Relaxed surfaces of Li2Mg2Al2Hg3S9 (P1)

Miller indices refer to the conventional cell with roughly a = 8.8 Å, b = 8.8 Å, c = 5.7 Å, alpha = 70.9°, beta = 90.0°, gamma = 107.7°. A slab's termination, or an adsorbate's site, needn't be the most stable one. Unless it was free, the lattice is the bulk crystal's, which may come from another functional.

A (1-10) slab (8 Al, 12 Hg, 8 Li, 8 Mg and 36 S atoms), relaxed in r2SCAN+rVV10 with the first 30 atoms held:
72
Lattice="10.3935 0 0 -3.1292 10.995 0 0 0 28.229" pbc="T T F"
S 3.137 5.195 11.498
S 1.572 10.692 11.498
Hg 1.368 3.232 11.916
Hg -0.197 8.729 11.916
S -0.902 4.333 12.09
S -2.467 9.831 12.09
Li 8.157 2.332 12.425
Li 6.592 7.829 12.425
S 5.919 3.147 12.737
S 4.354 8.645 12.737
Mg 4.495 1.285 13.386
Mg 2.93 6.783 13.386
S 2.296 2.098 13.893
S 0.732 7.596 13.893
Mg 0.784 0.241 14.115
Mg -0.781 5.739 14.115
S 8.96 1.15 14.325
S 7.396 6.647 14.325
Hg 5.898 4.71 14.762
Hg 4.333 10.207 14.762
S 5.136 0.057 15.412
S 3.572 5.555 15.412
Li 2.218 3.571 15.777
Li 0.653 9.068 15.777
S 0.009 4.573 16.127
S -1.556 10.071 16.127
Hg 9.016 2.453 16.432
Hg 7.451 7.95 16.432
S 6.527 3.192 16.796
S 4.963 8.69 16.796
S 3.67 0.657 6.974
S 2.452 4.998 7.393
Hg -1.383 10.443 7.592
Hg 0.221 4.517 7.802
Mg 3.004 2.823 8.262
S 8.384 4.357 8.392
S 6.962 9.731 8.406
Li 7.471 2.277 9.046
Li 5.743 7.696 8.981
S 3.535 8.727 9.084
Hg 4.395 0.34 9.243
S 5.209 3.056 9.219
Hg 2.184 6.652 9.538
S 1.24 1.8 9.763
S -0.324 7.299 9.77
Al 10.326 0.004 10.27
Al 8.728 5.538 10.299
S 8.176 0.663 10.682
S 6.57 6.195 10.693
Al 5.208 4.388 11.008
Al 3.689 9.848 10.986
Al 5.245 1.372 17.246
Al 3.656 6.838 17.215
S 3.125 2.17 17.621
S 1.569 7.714 17.551
Al 1.722 0.409 17.996
Al 0.116 6.013 17.956
S 9.998 1.253 18.472
S 8.368 6.773 18.541
S 6.018 0.184 18.98
Hg 6.529 4.554 19.1
S 4.484 5.977 19.112
Hg 4.974 9.137 19.108
Li 3 4.083 19.156
Li 1.305 9.44 19.218
Mg -0.543 3.34 19.721
S 0.957 5.071 19.771
S -0.757 10.352 19.821
Mg -2.477 8.785 19.99
Mg 8.01 0.904 20.122
S 7.76 3.222 20.8
S 5.914 9.747 21.156

A (1-10) slab (4 Al, 6 Hg, 4 Li, 4 Mg and 18 S atoms), relaxed in r2SCAN+rVV10 with the first 14 atoms held:
36
Lattice="5.7158 0 0 2.845 9.9965 0 0 0 27.8788" pbc="T T F"
Mg 5.71 4.675 11.374
S 4.326 2.783 11.881
Mg 5.698 0.82 12.102
S 7.063 8.933 12.313
Hg 2.8 6.962 12.749
S 7.067 4.956 13.399
Li 2.888 3.111 13.764
S 1.32 1.261 14.115
Hg 5.825 9.343 14.419
S 4.432 7.152 14.784
Al 5.773 5.354 15.194
S 4.491 3.516 15.593
Al 5.791 1.681 15.943
S 7.296 9.893 16.44
S 4.163 6.047 7.135
Hg 4.71 3.833 7.591
S 4.226 1.502 7.727
S 7.29 8.087 8.551
Al 5.433 0.008 8.786
Al 2.891 6.268 8.936
S 1.407 4.531 9.317
Hg 2.806 2.576 9.944
S 1.396 0.366 10.136
Li 5.697 8.38 10.392
S 4.25 6.52 10.744
Hg 3.018 7.716 16.876
S 7.013 5.796 17.01
Li 2.767 3.92 17.506
S 1.291 1.959 17.82
Mg 2.924 0.191 18.284
Mg 5.41 6.137 18.778
S 4.386 8.289 18.855
Li 0.34 0.293 19.477
S 3.6 4.92 19.639
Hg 3.997 2.7 20.105
S 3.976 0.417 20.464

A (010) slab (4 Al, 6 Hg, 4 Li, 4 Mg and 18 S atoms), relaxed in r2SCAN+rVV10 with the first 16 atoms held:
36
Lattice="5.7158 0 0 0.0024 8.8385 0 0 0 29.101" pbc="T T F"
Li 2.861 0.889 11.436
S 1.32 5.513 11.538
S 4.218 2.661 12.255
Al 0.075 7.211 12.335
S 1.467 8.782 13.147
Hg 2.98 4.572 13.232
S 4.451 6.501 14.046
Hg 5.671 1.788 14.075
Mg 2.868 8.133 15.026
S 1.587 3.506 15.181
S 4.222 1.062 16.055
Hg 0.139 5.449 16.066
Al 2.928 2.72 16.849
S 1.483 7.364 16.827
Li 0.043 0.21 17.732
S 4.175 4.424 17.653
S 4.718 0.485 7.277
Mg 4.807 6.838 8.058
S 1.515 7.31 8.147
Hg 3.498 2.315 8.257
S 4.143 4.651 8.863
Al 0.431 0.201 8.998
S 1.446 1.986 9.817
Li 2.692 6.293 9.895
Mg 5.628 3.768 10.581
S 4.609 8.059 10.569
Mg 2.737 6.244 18.542
S 1.708 1.881 18.577
Li 0.05 3.557 19.345
S 4.194 8.098 19.313
Al 3.05 1.004 20.271
S 1.171 5.519 20.253
Hg 0.266 8.177 20.905
Hg 2.86 4.081 20.969
S 4.549 2.469 21.124
S 1.964 0.376 22.093

A (100) slab (8 Al, 12 Hg, 8 Li, 8 Mg and 36 S atoms), relaxed in r2SCAN+rVV10 with the first 40 atoms held:
72
Lattice="5.7158 0 0 0.0307 16.6125 0 0 0 31.1391" pbc="T T F"
S 4.489 1.514 11.397
S 4.222 7.196 11.391
S 1.646 9.82 11.397
S 1.379 15.503 11.391
S 1.464 4.083 11.515
S 4.337 12.389 11.515
Li 2.886 0.204 12.736
Al 0.073 2.81 12.742
Mg 2.865 5.654 12.733
Li 0.043 8.511 12.736
Al 2.946 11.116 12.742
Mg 5.738 13.96 12.733
S 4.449 4.202 13.964
S 1.481 7.113 14.04
S 1.606 12.508 13.964
S 4.354 15.419 14.04
S 1.317 1.509 14.094
S 4.19 9.816 14.094
Hg 2.977 2.811 15.53
Hg 0.135 11.118 15.53
Mg 5.696 0.066 15.563
Hg 0.137 5.776 15.609
Mg 2.853 8.372 15.563
Hg 3.01 14.082 15.609
S 4.215 1.271 17.025
S 1.373 9.578 17.025
S 4.172 6.95 17.09
S 1.33 15.257 17.09
S 1.585 4.314 17.165
S 4.458 12.621 17.165
Hg 5.669 2.715 18.436
Al 2.926 5.641 18.445
Li 0.016 8.233 18.44
Hg 2.826 11.021 18.436
Al 0.083 13.947 18.445
Li 2.889 16.539 18.44
S 4.219 4.356 19.761
S 1.644 6.98 19.767
S 1.377 12.662 19.761
S 4.517 15.286 19.767
Mg 5.664 2.83 8.282
Hg 0.05 13.99 8.298
S 4.01 4.372 8.425
Hg 0.05 8.46 8.436
S 1.622 12.303 8.358
S 1.495 1.216 8.706
S 3.99 9.92 8.679
S 1.807 6.979 8.762
S 4.261 15.716 8.763
Li 2.887 2.804 9.981
Hg 5.562 5.452 10.038
Li 0.08 11.165 9.971
Hg 2.779 13.808 10.032
Al 0.07 0.174 10.075
Al 2.926 8.486 10.076
S 1.469 1.172 19.814
S 4.373 9.688 19.839
Mg 2.836 2.702 21.104
Al 2.995 8.407 21.062
Al 0.129 16.544 21.105
Li 0.047 5.626 21.204
Mg 5.723 11.235 21.198
Li 2.981 13.886 21.176
Mg 2.852 5.582 21.909
S 1.389 9.472 22.316
S 4.657 1.464 22.357
S 1.329 3.977 22.397
S 4.343 7.268 22.378
S 1.165 15.117 22.528
S 4.578 12.755 22.725
Hg 2.956 11.136 22.828
Hg 2.957 16.562 22.762

A (1-22) slab (12 Al, 18 Hg, 12 Li, 12 Mg and 54 S atoms), relaxed in r2SCAN+rVV10 with the first 36 atoms held:
108
Lattice="11.9484 0 0 3.8874 16.7398 0 0 0 24.5736" pbc="T T F"
S 6.061 9.689 11.133
S 1.996 4.023 11.198
Li 8.08 11.035 11.249
S 5.855 15.389 11.24
Al 0.161 0.005 11.306
S 10.118 3.97 11.258
Hg 8.223 5.539 11.275
Mg 11.98 5.493 11.297
Mg 4.014 11.033 11.291
S 14.111 15.465 11.335
Hg 11.826 16.736 11.342
Li 3.98 0 11.393
S 6.119 3.894 11.441
Hg 4.095 5.46 11.407
S 10.143 9.697 11.43
Al 11.978 11.042 11.394
S 9.778 15.325 11.379
S 13.863 9.815 11.453
S 12.146 1.332 13.12
Li 2.217 2.678 13.236
S 11.94 7.032 13.226
S 8.142 12.352 13.245
S 11.968 12.405 13.185
Mg 10.099 2.675 13.277
S 8.247 7.107 13.322
Hg 5.962 8.379 13.329
Al 10.133 8.388 13.292
Hg 6.246 13.921 13.261
Mg 10.004 13.875 13.284
S 4.279 1.34 13.417
S 8 1.458 13.44
Al 6.114 2.685 13.38
S 3.914 6.968 13.366
Li 2.004 8.383 13.38
S 4.143 12.277 13.427
Hg 14.067 13.843 13.394
S 13.887 9.79 6.894
S 9.812 3.958 7.005
S 5.76 15.043 7.072
S 6.034 3.989 7.217
S 9.887 15.442 7.225
S 13.639 15.365 7.157
S 9.754 9.738 7.276
Li 3.948 10.868 7.433
S 1.7 3.861 7.475
S 6.072 9.589 7.466
Li 3.867 16.442 7.498
Mg 7.959 5.281 7.618
Hg 3.857 4.897 7.737
Mg 11.887 10.742 7.652
Al 11.793 16.298 7.82
Al 7.933 10.67 7.935
Hg 7.361 16.527 7.93
Hg 11.339 5.444 7.971
S 8.056 1.323 9.136
Li 10.088 2.689 9.107
Hg 2.08 8.715 9.072
Hg 14.1 13.936 9.136
Mg 6.036 2.685 9.236
Mg 5.84 13.889 9.184
S 4.121 7.047 9.307
S 7.885 7.06 9.273
Al 5.984 8.309 9.333
Li 9.962 8.383 9.338
S 4.013 12.349 9.296
S 7.856 12.418 9.26
Hg 9.939 13.952 9.27
S 12.112 1.261 9.42
Al 1.918 2.716 9.371
S 3.897 1.553 9.522
S 11.977 7.125 9.499
S 11.943 12.315 9.502
S 10.201 9.719 15.099
S 6.079 4.038 15.182
S 2.236 4.052 15.161
S 9.954 15.423 15.218
Hg 11.931 0.034 15.326
Al 4.282 0.079 15.34
Mg 4.144 5.523 15.301
Hg 12.271 5.621 15.342
Mg 8.156 11.083 15.321
S 6.199 15.591 15.257
S 10.169 4.029 15.362
S 2.31 9.78 15.391
S 6.07 9.807 15.437
Al 4.214 11.069 15.385
Li 12.173 11.108 15.36
S 13.809 15.33 15.409
Li 8.029 0.103 15.521
Hg 7.988 5.647 15.558
Al 2.354 8.035 16.749
Hg 6.472 13.624 16.729
Mg 2.204 2.375 16.819
Hg 10.368 13.558 16.817
Al 10.1 2.39 16.869
Hg 10.087 7.993 16.914
Mg 14.066 13.524 16.943
Li 6.236 2.484 17.059
S 4.211 1.19 17.237
Li 6.157 8.155 17.19
S 4.219 12.411 17.163
S 4.112 6.927 17.301
S 12.424 7.123 17.449
S 8.305 1.465 17.487
S 12.019 1.479 17.486
S 8.267 12.243 17.466
S 12.22 12.216 17.497
S 8.12 6.856 17.684

A (110) slab (6 Al, 9 Hg, 6 Li, 6 Mg and 27 S atoms), relaxed in r2SCAN+rVV10 with the first 22 atoms held:
54
Lattice="5.7158 0 0 -2.8402 13.939 0 0 0 28.9166" pbc="T T F"
Hg 0.139 8.59 11.782
S 1.587 6.487 12.148
Hg -0.045 4.444 12.204
S 1.464 2.398 12.478
Al 0.073 0.642 12.695
S -1.523 12.73 12.995
Mg 2.856 10.693 13.303
S -1.541 8.64 13.671
Al 2.928 6.778 13.968
S 4.222 4.961 14.248
Mg 2.865 2.922 14.396
S 4.449 1.022 14.508
Hg 0.137 12.909 14.925
S 1.375 10.779 15.196
Li 0.018 8.854 15.52
S 1.646 7.056 15.829
Li 0.043 5.205 16.113
S 1.481 3.303 16.317
Hg 0.137 1.293 16.769
S -1.256 13.129 17.135
Hg 2.829 11.086 17.192
S -1.378 9.04 17.466
S 1.993 13.918 6.962
S 1.305 9.754 7.399
S 1.248 6.025 7.944
Hg 0.222 12.743 7.865
Al 0.386 8.027 8.232
S 1.557 1.926 8.58
Mg 0.307 3.899 8.665
Al 0.119 0.272 8.925
Mg 2.806 10.235 9.204
S -1.539 12.255 9.368
S -1.371 8.276 9.57
Hg 2.953 6.157 9.88
S 4.21 4.071 10.195
Li 2.864 2.109 10.517
S 4.521 0.395 10.835
Li 0.085 12.469 11.191
S 1.539 10.546 11.275
Al 2.903 7.335 17.659
S 4.046 5.379 17.884
Mg 2.734 3.269 18.403
S 4.219 1.344 18.693
Al 0.066 13.425 19.038
S 1.454 11.594 19.278
S 1.388 7.526 19.361
Mg 0.017 9.652 19.422
Hg 0.005 4.831 19.468
Li 0.326 1.503 20.409
S 1.601 3.56 20.532
Hg 3.008 8.504 20.76
S -1.071 13.692 20.846
Li -2.385 11.819 20.955
S -1.05 9.829 21.605

A (312) slab (12 Al, 18 Hg, 12 Li, 12 Mg and 54 S atoms), relaxed in r2SCAN+rVV10 with the first 36 atoms held:
108
Lattice="13.1612 0 0 6.2817 15.1211 0 0 0 24.6874" pbc="T T F"
S 9.765 2.805 11.153
S 7.182 7.797 11.248
S 14.8 11.105 11.242
S 18.233 12.765 11.223
Li 7.339 3.132 11.28
S 13.363 4.709 11.282
Mg 10.969 4.942 11.272
Li 14.587 6.746 11.348
Al 4.956 8.311 11.312
Hg 8.558 9.953 11.342
Hg 12.334 11.783 11.309
Mg 15.896 13.301 11.256
S 8.911 14.696 11.291
S 5.989 1.075 11.44
Al 3.758 1.529 11.392
S 3.799 6.383 11.404
Hg 6.389 14.835 11.408
S 11.128 9.474 11.537
S 3.22 2.693 13.238
S 6.653 4.353 13.219
S 4.466 9.514 13.15
S 15.045 14.506 13.245
Hg 10.139 1.541 13.339
Hg 13.915 3.371 13.306
Mg 4.315 4.889 13.253
S 10.492 6.284 13.288
Li 15.202 9.841 13.277
S 8.064 11.418 13.279
Mg 5.671 11.651 13.269
Li 9.288 13.455 13.345
Al 12.818 15.02 13.308
Hg 7.97 6.423 13.404
S 13.851 7.784 13.437
Al 11.621 8.238 13.389
S 11.662 13.092 13.401
S 12.709 1.062 13.534
S 13.42 4.583 6.874
S 3.984 6.255 6.955
S 5.42 12.755 7.007
S 6.395 1.289 7.136
S 10.983 9.473 7.152
S 8.815 14.601 7.154
S 7.565 8.086 7.295
Li 11.131 4.754 7.434
S 9.734 2.705 7.462
Mg 14.852 6.383 7.458
Li 5.157 8.223 7.5
S 14.982 11.067 7.462
Mg 6.492 14.772 7.603
Hg 4.021 1.318 7.792
Al 8.905 9.678 7.83
Hg 12.548 11.278 7.83
Al 7.581 2.921 7.905
Hg 16.446 13.257 7.886
Hg 13.753 3.674 9.076
Hg 4.27 5.245 9.133
Li 5.754 11.579 9.13
Li 6.702 0.038 9.241
Mg 7.984 6.624 9.176
S 8.205 11.285 9.161
Mg 9.407 13.438 9.185
S 12.555 1.206 9.283
Al 10.338 1.594 9.335
S 6.852 4.45 9.274
S 10.329 6.079 9.251
S 14.244 7.961 9.272
Hg 11.734 8.097 9.343
S 11.786 13.133 9.267
Al 15.362 9.942 9.366
S 15.348 14.825 9.431
S 4.433 9.497 9.461
S 3.209 2.843 9.624
S 6.042 1.119 15.145
S 3.484 6.308 15.114
S 11.072 9.408 15.227
Mg 12.209 11.555 15.244
S 9.671 3.085 15.269
Mg 7.248 3.271 15.297
S 14.561 11.061 15.278
S 18.351 12.968 15.296
Li 3.651 1.509 15.402
S 13.297 4.623 15.441
Al 14.372 6.625 15.354
Hg 8.591 10.074 15.365
S 8.561 14.572 15.39
Al 6.282 14.939 15.403
Li 10.914 5.148 15.493
S 7.299 7.838 15.467
Hg 4.781 8.699 15.52
Hg 15.834 13.161 15.562
Hg 10.069 1.27 16.801
Hg 4.063 4.569 16.755
Al 9.231 12.968 16.751
Mg 14.054 2.885 16.936
Al 8.046 6.251 16.859
Hg 12.993 14.575 16.885
Mg 15.262 9.54 17.008
Li 11.55 7.949 17.108
S 12.643 0.949 17.243
Li 5.687 11.548 17.21
S 6.656 4.599 17.258
S 13.921 7.61 17.268
S 11.36 12.723 17.279
S 3.139 2.529 17.537
S 10.066 6.174 17.485
S 8.05 11.347 17.522
S 4.356 9.657 17.684
S 15.281 14.433 17.746

A (-142) slab (12 Al, 18 Hg, 12 Li, 12 Mg and 54 S atoms), relaxed in r2SCAN+rVV10 with the first 36 atoms held:
108
Lattice="11.9264 0 0 3.8721 16.7398 0 0 0 24.6555" pbc="T T F"
S 3.886 1.403 11.141
S 7.725 1.338 11.205
S 11.88 6.913 11.21
Hg 9.772 8.361 11.207
Li 13.799 8.358 11.229
Mg 5.788 2.865 11.298
S 11.591 12.704 11.266
Mg 5.714 14.065 11.33
Al 9.792 14.057 11.324
Hg 1.925 2.899 11.375
S 7.589 7.038 11.383
Al 5.766 8.353 11.396
S 3.704 12.759 11.42
S 7.861 12.835 11.398
Li 13.626 14.063 11.414
S 11.806 1.265 11.493
Hg 9.749 2.82 11.524
S 3.914 7.033 11.472
S 13.836 9.784 13.131
Hg 3.924 0.003 13.197
Li 7.951 0 13.219
S 5.749 9.719 13.196
S 9.904 15.295 13.2
S 5.743 4.346 13.256
Al 3.944 5.699 13.315
Mg 11.792 5.707 13.32
Mg 3.812 11.247 13.288
S 9.782 4.4 13.41
S 2.013 4.477 13.388
Li 7.777 5.705 13.405
Hg 11.875 11.281 13.365
S 5.613 15.42 13.373
Al 15.716 16.735 13.386
S 9.829 9.646 13.483
Hg 7.772 11.202 13.515
S 13.864 15.414 13.462
S 3.598 1.248 7.003
S 11.676 1.384 7.016
S 7.886 6.864 7.103
S 3.34 6.939 7.206
S 11.641 12.593 7.169
S 7.504 12.719 7.185
S 3.769 12.703 7.266
Hg 5.653 7.494 7.396
Li 9.672 8.315 7.442
S 7.474 1.172 7.482
S 11.742 6.971 7.523
Mg 1.728 2.533 7.635
Li 9.686 13.812 7.556
Mg 13.549 13.758 7.728
Hg 9.556 2.37 7.788
Al 5.66 13.626 7.832
Hg 5.171 2.7 7.959
Al 13.589 8.078 7.97
Hg 11.678 0.049 9.127
Li 7.723 16.735 9.092
Mg 7.808 5.785 9.241
S 9.746 9.831 9.213
Hg 7.722 11.263 9.236
Mg 11.606 11.341 9.163
S 5.751 15.32 9.237
S 1.658 4.331 9.258
Al 11.737 5.635 9.348
S 13.598 9.805 9.287
S 9.847 4.394 9.364
S 5.775 4.457 9.447
Li 3.703 5.69 9.386
Al 11.545 16.736 9.371
S 5.748 9.536 9.455
Hg 3.877 11.211 9.467
S 9.732 15.366 9.482
S 13.423 15.45 9.453
S 7.944 1.569 15.004
S 11.807 1.362 15.205
S 4.041 6.972 15.156
Mg 9.918 2.927 15.32
S 11.744 7.066 15.338
Hg 13.899 8.561 15.324
S 3.786 12.733 15.253
Mg 9.75 14.065 15.32
S 3.894 1.442 15.421
S 8.001 7.095 15.415
Li 5.939 8.437 15.354
Al 9.924 8.355 15.377
S 11.934 12.903 15.362
Al 13.921 14.108 15.36
Hg 5.941 2.977 15.456
S 7.755 12.735 15.481
Li 5.779 14.154 15.529
Hg 1.706 3 15.759
Hg 12.037 16.53 16.634
Al 8.059 5.362 16.79
Al 7.8 16.455 16.833
Hg 4.147 10.893 16.884
Mg 7.847 10.863 16.942
Hg 12.089 10.904 16.867
Mg 3.982 5.43 16.967
Li 3.957 16.56 17.077
Li 11.875 5.548 17.215
S 9.907 9.653 17.208
S 13.922 15.159 17.313
S 9.73 15.511 17.286
S 9.826 4.276 17.351
S 6.155 4.508 17.51
S 6.009 9.536 17.499
S 6.01 15.535 17.481
S 13.972 9.622 17.627
S 1.994 4.419 17.686

A (111) slab (6 Al, 9 Hg, 6 Li, 6 Mg and 27 S atoms), relaxed in r2SCAN+rVV10 with the first 18 atoms held:
54
Lattice="8.7792 0 0 -0.8357 10.4938 0 0 0 26.8349" pbc="T T F"
Hg 5.397 8.631 11.473
S 7.27 10.436 11.797
Al 4.486 4.803 11.913
S 6.237 6.27 11.998
Li 3.542 1.089 12.394
S 5.24 2.781 12.551
Mg 1.919 7.642 12.836
S 3.539 9.417 12.912
S 2.852 5.425 13.331
Li 1.11 3.702 13.359
Al -0.688 10.433 13.924
S 1.83 1.463 14.099
S 0.147 8.385 14.385
Hg 7.271 6.474 14.457
Mg 6.272 2.647 14.749
S 8.101 4.195 14.87
Hg 4.435 9.432 15.233
S 7.292 0.501 15.362
S 1.728 3.099 7.304
S 7.961 9.801 7.579
Hg 8.405 2.146 7.719
S 7.214 6.112 8.086
Al 6.641 8.19 8.152
Li 5.519 4.507 8.291
S 6.184 2.256 8.563
Mg 4.75 0.431 8.946
S 4.575 8.624 8.875
Li 2.881 6.904 9.245
Al 2.104 3.154 9.486
S 3.714 4.741 9.784
Hg 0.209 9.739 9.895
S 2.817 1.097 10.154
Mg 8.102 5.882 10.35
S 1.083 7.509 10.572
S 0.432 3.761 10.922
Hg 7.2 2.262 11.086
Hg 3.73 5.135 15.749
S 5.375 7.137 16.077
Al 2.581 1.596 16.296
S 4.474 2.892 16.389
Li 0.712 8.428 16.705
S 1.59 6.148 16.786
S 2.577 10.025 16.895
Mg 0.119 4.266 17.18
S 1.139 2.209 17.826
Li 8.211 0.499 18.047
Al 6.381 7.309 18.173
S 7.955 8.745 18.377
Hg 2.945 6.857 18.517
S 7.276 5.297 18.739
Mg 4.092 10.056 18.758
Hg 6.301 3.18 19.031
S 4.69 7.847 19.697
S 6.432 0.998 19.757

A (101) slab (6 Al, 9 Hg, 6 Li, 6 Mg and 27 S atoms), relaxed in r2SCAN+rVV10 with the first 21 atoms held:
54
Lattice="8.7891 0 0 4.2357 9.4912 0 0 0 28.0471" pbc="T T F"
S 1.857 3.194 11.36
Mg 8.845 4.863 11.355
Hg 11.34 7.818 11.923
S 4.595 6.216 12.223
Li 1.137 1.097 12.404
S 7.134 8.894 12.73
Hg 3.63 3.921 13.046
S 5.426 2.099 13.133
S 7.932 5.403 13.584
Al 6.287 6.952 13.562
Al 4.548 0.21 14.074
S 10.442 8.195 14.288
S 9.075 1.391 14.62
Hg 7.372 3.167 14.625
S 2.58 4.451 15.226
Li 9.654 6.096 15.15
S 5.496 7.337 15.63
Mg 12.384 8.887 15.577
S 3.725 0.647 16.124
Mg 1.924 2.316 16.118
Hg 4.419 5.27 16.687
S 11.738 8.533 7.277
S 1.178 1.825 7.858
Li 8.244 3.352 7.948
Hg 5.708 0.177 8.235
S 3.714 4.436 8.162
S 6.197 7.89 8.624
Al 4.564 9.377 8.715
Hg 11.08 6.226 8.763
Al 2.655 2.771 9.276
S 4.29 1.224 9.779
Hg 5.51 5.855 9.819
S 7.168 3.957 9.864
S 9.489 7.017 10.361
Li 7.602 8.565 10.413
S 8.197 0.343 10.75
Mg 6.37 1.974 10.939
S 6.462 3.661 16.924
Li 7.292 8.024 17.221
S 9.018 6.294 17.475
S 11.306 9.074 17.77
Hg 5.294 1.677 18.118
S 9.767 2.782 18.321
Al 8.122 4.392 18.403
Hg 0.375 0.413 18.847
Al 10.604 7.153 18.92
S 3.517 5.628 19.016
S 6.361 8.348 19.497
Li 2.725 3.477 19.799
Mg 5.692 6.098 19.946
S 4.423 1.992 20.332
S 7.316 4.509 20.391
Mg 8.405 9.163 20.529
S 10.095 7.624 20.955

A (-111) slab (6 Al, 9 Hg, 6 Li, 6 Mg and 27 S atoms), relaxed in r2SCAN+rVV10 with the first 20 atoms held:
54
Lattice="8.7792 0 0 4.2421 9.4962 0 0 0 28.0481" pbc="T T F"
Mg 6.997 7.397 11.355
Mg 4.422 4.493 11.926
S 11.314 6.063 12.252
Li 1.691 1.702 12.357
S 8.758 3.408 12.73
S 6.255 0.68 13.149
Hg 12.349 8.382 13.094
Al 9.563 5.372 13.548
S 7.93 6.921 13.576
Al 7.076 2.611 14.041
S 5.442 4.152 14.132
S 2.524 1.267 14.541
Hg 8.624 9.128 14.654
Li 6.187 6.226 15.154
S 4.399 7.804 15.337
Hg 3.42 3.382 15.498
S 10.318 5.107 15.652
Mg 0.904 0.456 16.122
S 7.911 2.174 16.095
Mg 11.35 7.048 16.693
S 4.19 3.532 7.238
S 1.693 0.939 7.819
Li 7.797 9.076 7.805
Hg 4.145 5.821 7.973
S 12.004 7.965 8.211
Al 2.451 2.894 8.65
S 9.62 4.403 8.624
Al 0.158 0.106 9.248
Mg 5.543 3.235 9.2
S 7.337 1.691 9.507
S 8.599 8.115 9.722
Hg 10.42 6.343 9.908
S 6.062 5.32 10.307
Li 8.15 3.836 10.45
S 3.541 2.556 10.656
Hg 5.478 0.472 10.808
S 5.233 9.11 11.287
S 9.463 8.645 16.952
Li 8.574 4.274 17.217
S 6.902 6.072 17.476
S 4.705 3.251 17.766
Hg 6.497 1.168 18.079
S 1.799 0.093 18.348
Al 7.699 8.029 18.348
Hg 2.677 2.422 18.795
Al 5.234 5.27 18.892
S 3.427 6.594 18.885
S 9.467 3.688 19.477
Li 4.232 8.672 19.779
Hg 9.518 6.012 19.984
S 7.115 0.733 20.354
S 8.478 8.061 20.394
Mg 7.368 3.043 20.551
S 5.894 4.799 20.901
